Relaxed point defects in LaSrAlO4 (Cmcm)

Each is one defect in a periodic cell, named by the atoms that it adds and removes. Nearby atoms may have rearranged, and its site needn't be the most stable one. Unless it was free, the lattice is the bulk crystal's, which may come from another functional.

One O vacancy (Al12La12O47Sr12, charge +2), relaxed in r2SCAN:
83
Lattice="0 0 -10.6292 7.967 6.292 -5.3146 7.967 -6.292 -5.3146" pbc="T T T"
La 10.68 -1.33 -17.343
O 13.271 -1.172 -17.275
O 10.633 1.072 -17.287
Sr 13.275 1.332 -17.271
Al 10.626 3.187 -17.281
O 11.829 -3.147 -15.979
O 9.295 3.145 -15.946
O 11.943 3.146 -15.949
O 10.553 -1.202 -14.705
Sr 7.93 -1.278 -14.578
Sr 13.295 -1.318 -14.62
O 7.976 1.168 -14.611
O 13.279 1.153 -14.619
La 10.605 1.405 -14.625
Al 7.964 3.103 -14.611
O 7.958 5.218 -14.605
La 7.908 -4.964 -14.546
Al 10.738 -3.145 -14.491
O 9.272 -3.116 -13.359
O 6.631 -3.133 -13.268
O 6.638 3.136 -13.277
O 9.296 3.15 -13.291
O 11.932 3.13 -13.31
O 7.975 -5.255 -11.951
Al 7.96 -3.063 -11.966
O 2.645 -1.17 -11.965
O 13.277 -1.157 -11.958
O 10.628 1.043 -11.966
Sr 2.694 1.277 -12
Sr 7.966 1.329 -11.953
Sr 13.264 1.315 -11.957
Al 5.29 3.172 -11.964
Al 10.622 3.187 -11.976
La 7.945 4.865 -11.952
La 5.293 -1.395 -11.947
La 10.622 -1.375 -11.89
O 7.988 -1.153 -11.94
O 5.306 1.063 -11.941
O 6.637 -3.139 -10.631
O 9.296 -3.148 -10.631
O 6.602 3.149 -10.608
O 9.296 3.145 -10.631
La 7.967 -4.921 -9.373
O 2.449 1.302 -9.434
Al 5.288 -3.208 -9.319
Al 10.631 -3.231 -9.296
Sr 2.641 -1.309 -9.319
Sr 7.971 -1.324 -9.321
Sr 13.284 -1.334 -9.306
O 5.287 -1.019 -9.306
O 10.616 -1.04 -9.311
O 7.923 1.158 -9.288
O 13.285 1.17 -9.302
La 5.386 1.382 -9.308
La 10.644 1.427 -9.312
Al 7.969 3.103 -9.287
O 7.964 5.245 -9.296
O 6.591 -3.108 -8.006
O 9.295 3.14 -7.971
O 6.658 3.159 -7.953
O 9.319 -3.178 -7.903
O 4.032 3.104 -7.942
Al 7.852 -3.151 -6.772
O 2.701 -1.161 -6.659
O 8.037 -5.095 -6.56
La 5.239 -1.386 -6.639
O 5.337 1.016 -6.64
Sr 2.653 1.321 -6.627
Sr 7.983 1.306 -6.628
Al 5.335 3.204 -6.629
La 7.983 4.885 -6.637
O 8.171 -1.304 -6.515
O 4.022 -3.151 -5.34
O 6.763 -3.149 -5.282
O 3.986 3.136 -5.318
O 6.647 3.144 -5.313
Al 5.333 -3.175 -3.983
Sr 2.658 -1.331 -3.994
O 5.318 -1.065 -4.006
O 2.633 1.15 -4.007
La 5.328 1.395 -4
O 3.985 -3.138 -2.671
O 3.992 3.131 -2.68

One O vacancy (Al12La12O47Sr12), relaxed in r2SCAN:
83
Lattice="0 0 -10.6292 7.967 6.292 -5.3146 7.967 -6.292 -5.3146" pbc="T T T"
La 10.619 -1.399 -17.268
O 13.293 -1.165 -17.269
O 10.619 1.065 -17.267
Sr 13.277 1.322 -17.274
Al 10.621 3.19 -17.273
O 11.929 -3.144 -15.96
O 9.295 3.146 -15.944
La 7.972 -4.891 -14.622
Al 10.621 -3.18 -14.618
Sr 7.968 -1.327 -14.616
Sr 13.277 -1.323 -14.619
O 10.613 -1.063 -14.613
O 7.97 1.164 -14.615
O 13.275 1.162 -14.613
La 10.621 1.4 -14.62
Al 7.969 3.103 -14.615
O 7.971 5.228 -14.621
O 6.629 -3.144 -13.275
O 9.282 -3.141 -13.304
O 6.644 3.143 -13.286
O 9.3 3.144 -13.287
O 7.973 -5.237 -11.951
Al 7.96 -3.097 -11.955
La 5.306 -1.395 -11.955
La 10.619 -1.393 -11.959
O 2.652 -1.163 -11.958
O 7.969 -1.164 -11.955
O 13.281 -1.161 -11.961
O 10.625 1.048 -11.957
O 5.309 1.053 -11.954
Sr 2.654 1.328 -11.958
Sr 7.967 1.323 -11.957
Sr 13.28 1.323 -11.955
Al 5.313 3.193 -11.965
Al 10.624 3.201 -11.959
La 7.965 4.898 -11.957
O 3.984 -3.143 -10.629
O 6.639 -3.145 -10.623
O 9.295 -3.145 -10.63
O 6.632 3.141 -10.626
O 9.295 3.146 -10.63
La 7.97 -4.898 -9.301
Al 5.31 -3.197 -9.3
Al 10.629 -3.194 -9.304
Sr 2.654 -1.324 -9.305
Sr 7.968 -1.324 -9.298
Sr 13.279 -1.321 -9.3
O 10.616 -1.054 -9.31
O 5.309 -1.045 -9.3
O 2.638 1.176 -9.321
O 7.968 1.16 -9.297
O 13.264 1.166 -9.305
La 5.306 1.397 -9.306
La 10.625 1.395 -9.303
Al 7.965 3.092 -9.3
O 7.965 5.245 -9.302
O 3.985 -3.144 -7.972
O 6.639 -3.143 -7.969
O 9.307 -3.15 -7.955
O 3.983 3.144 -7.976
O 6.637 3.145 -7.973
O 9.29 3.149 -7.972
O 7.977 -5.229 -6.647
Al 7.968 -3.109 -6.641
La 5.317 -1.397 -6.639
O 2.656 -1.159 -6.648
O 7.985 -1.175 -6.624
O 5.312 1.045 -6.645
Sr 2.653 1.325 -6.647
Sr 7.968 1.325 -6.64
Al 5.312 3.198 -6.645
La 7.969 4.893 -6.64
O 3.991 -3.141 -5.319
O 6.66 -3.147 -5.299
O 3.983 3.147 -5.323
O 6.639 3.144 -5.316
Al 5.31 -3.192 -3.98
Sr 2.655 -1.322 -3.988
O 5.313 -1.052 -3.992
O 2.653 1.165 -3.99
La 5.314 1.397 -3.991
O 3.978 -3.141 -2.659
O 3.993 3.145 -2.669

One O vacancy (Al12La12O47Sr12, charge +1, atomic moments summing to 0.3 μB), relaxed in r2SCAN:
83
Lattice="0 0 -10.6292 7.967 6.292 -5.3146 7.967 -6.292 -5.3146" pbc="T T T"
O 11.95 -3.13 -18.599
La 10.62 -1.397 -17.256
O 13.324 -1.176 -17.284
O 10.631 1.056 -17.277
Sr 13.283 1.324 -17.273
Al 10.614 3.181 -17.27
O 9.292 -3.158 -15.94
O 11.951 -3.14 -15.945
O 9.27 3.084 -15.92
La 7.966 -4.891 -14.618
Al 10.628 -3.206 -14.616
Sr 7.966 -1.395 -14.617
Sr 13.276 -1.334 -14.617
O 10.614 -1.042 -14.615
O 13.256 1.172 -14.616
La 10.718 1.412 -14.618
Al 7.966 3.344 -14.616
O 7.966 5.222 -14.616
O 6.64 -3.158 -13.292
O 9.292 -3.158 -13.292
O 11.951 -3.14 -13.287
O 6.661 3.085 -13.312
O 9.27 3.085 -13.312
O 7.966 -5.242 -11.95
Al 7.966 -3.103 -11.957
La 5.311 -1.396 -11.975
La 10.62 -1.396 -11.975
O 7.966 -1.161 -11.979
O 5.3 1.056 -11.956
O 10.632 1.056 -11.957
Sr 2.648 1.324 -11.958
Sr 13.283 1.324 -11.959
Al 5.318 3.182 -11.961
Al 10.614 3.181 -11.962
O 2.607 -1.176 -11.948
O 13.324 -1.176 -11.949
Sr 7.966 1.324 -11.919
La 7.966 4.906 -11.896
O 3.982 -3.129 -10.633
O 6.639 -3.14 -10.632
O 9.292 -3.14 -10.632
O 11.95 -3.129 -10.633
O 6.642 3.133 -10.627
O 9.29 3.133 -10.628
La 7.966 -4.874 -9.303
Al 5.319 -3.153 -9.302
Al 10.613 -3.153 -9.302
Sr 2.68 -1.318 -9.302
Sr 7.966 -1.322 -9.302
Sr 13.252 -1.318 -9.302
O 5.313 -1.066 -9.3
O 10.618 -1.066 -9.3
O 7.966 1.149 -9.3
O 2.664 1.158 -9.301
O 13.268 1.158 -9.301
La 5.297 1.389 -9.303
La 10.636 1.389 -9.303
Al 7.966 3.064 -9.302
O 7.966 5.254 -9.3
O 3.982 -3.13 -7.97
O 6.639 -3.141 -7.971
O 9.292 -3.141 -7.971
O 6.642 3.133 -7.975
O 9.29 3.133 -7.975
O 7.966 -5.242 -6.653
O 2.608 -1.176 -6.655
Sr 7.966 1.323 -6.682
La 7.965 4.906 -6.703
Al 7.966 -3.103 -6.646
La 5.311 -1.398 -6.627
O 7.967 -1.162 -6.626
O 5.301 1.056 -6.646
Sr 2.648 1.324 -6.643
Al 5.318 3.181 -6.641
O 6.64 -3.158 -5.311
O 3.981 -3.139 -5.316
O 6.661 3.084 -5.291
Al 5.303 -3.205 -3.987
Sr 2.655 -1.334 -3.988
O 5.317 -1.043 -3.985
O 2.676 1.172 -3.986
La 5.214 1.412 -3.988
O 3.981 -3.139 -2.658
